Relaxed crystal structures

BaLaPt2 (Pmmn), relaxed in r2SCAN:
{"group": "Pmmn", "origin": 2, "cell": {"a": 4.132, "b": 4.612, "c": 11.542}, "sites": [["Ba", "2a", 0.25, 0.25, 0.1171], ["Pt", "2a", 0.25, 0.25, 0.8077], ["Pt", "2b", 0.25, 0.75, 0.6453], ["La", "2b", 0.25, 0.75, 0.3912]]}

BaCaPt2 (Pmmn), relaxed in r2SCAN:
{"group": "Pmmn", "origin": 2, "cell": {"a": 4.166, "b": 4.487, "c": 11.26}, "sites": [["Ba", "2a", 0.25, 0.25, 0.1193], ["Pt", "2a", 0.25, 0.25, 0.8004], ["Pt", "2b", 0.25, 0.75, 0.6586], ["Ca", "2b", 0.25, 0.75, 0.4008]]}

BaThPt2 (Pmmn), relaxed in r2SCAN:
{"group": "Pmmn", "origin": 2, "cell": {"a": 4.053, "b": 4.56, "c": 11.876}, "sites": [["Ba", "2a", 0.25, 0.25, 0.1194], ["Pt", "2a", 0.25, 0.25, 0.7913], ["Pt", "2b", 0.25, 0.75, 0.6312], ["Th", "2b", 0.25, 0.75, 0.39]]}

KThPt2 (Pmmn), relaxed in r2SCAN:
{"group": "Pmmn", "origin": 2, "cell": {"a": 4.101, "b": 4.507, "c": 11.663}, "sites": [["K", "2a", 0.25, 0.25, 0.1038], ["Pt", "2a", 0.25, 0.25, 0.782], ["Pt", "2b", 0.25, 0.75, 0.6355], ["Th", "2b", 0.25, 0.75, 0.3879]]}

BaLuPt2 (Pmmn), relaxed in r2SCAN:
{"group": "Pmmn", "origin": 2, "cell": {"a": 3.96, "b": 4.362, "c": 11.781}, "sites": [["Ba", "2a", 0.25, 0.25, 0.1258], ["Pt", "2a", 0.25, 0.25, 0.7819], ["Pt", "2b", 0.25, 0.75, 0.6359], ["Lu", "2b", 0.25, 0.75, 0.4046]]}

RaYPt2 (Pmmn), relaxed in r2SCAN:
{"group": "Pmmn", "origin": 2, "cell": {"a": 4.07, "b": 4.439, "c": 12.18}, "sites": [["Ra", "2a", 0.25, 0.25, 0.1304], ["Pt", "2a", 0.25, 0.25, 0.7736], ["Pt", "2b", 0.25, 0.75, 0.635], ["Y", "2b", 0.25, 0.75, 0.4064]]}

BaLuPt2 (P21/m), relaxed in r2SCAN:
{"group": "P2_1/m", "cell": {"a": 8.133, "b": 4.493, "c": 5.741, "beta": 108.38}, "sites": [["Lu", "2e", 0.0618, 0.25, 0.2838], ["Ba", "2e", 0.5761, 0.25, 0.278], ["Pt", "2e", 0.8399, 0.75, 0.1866], ["Pt", "2e", 0.234, 0.75, 0.1505]]}

BaLuPt2 (Pmn21), relaxed in r2SCAN:
{"group": "Pmn2_1", "cell": {"a": 4.511, "b": 7.718, "c": 5.729}, "sites": [["Lu", "2a", 0, 0.9368, 0.135], ["Ba", "2a", 0, 0.4275, 0.3488], ["Pt", "2a", 0, 0.8401, 0.6477], ["Pt", "2a", 0, 0.2337, 0.8374]]}

BaScPt2 (P21/m), relaxed in r2SCAN:
{"group": "P2_1/m", "cell": {"a": 7.98, "b": 4.44, "c": 5.626, "beta": 108.19}, "sites": [["Sc", "2e", 0.0595, 0.25, 0.2894], ["Ba", "2e", 0.5784, 0.25, 0.2786], ["Pt", "2e", 0.8505, 0.75, 0.1933], ["Pt", "2e", 0.2213, 0.75, 0.1504]]}
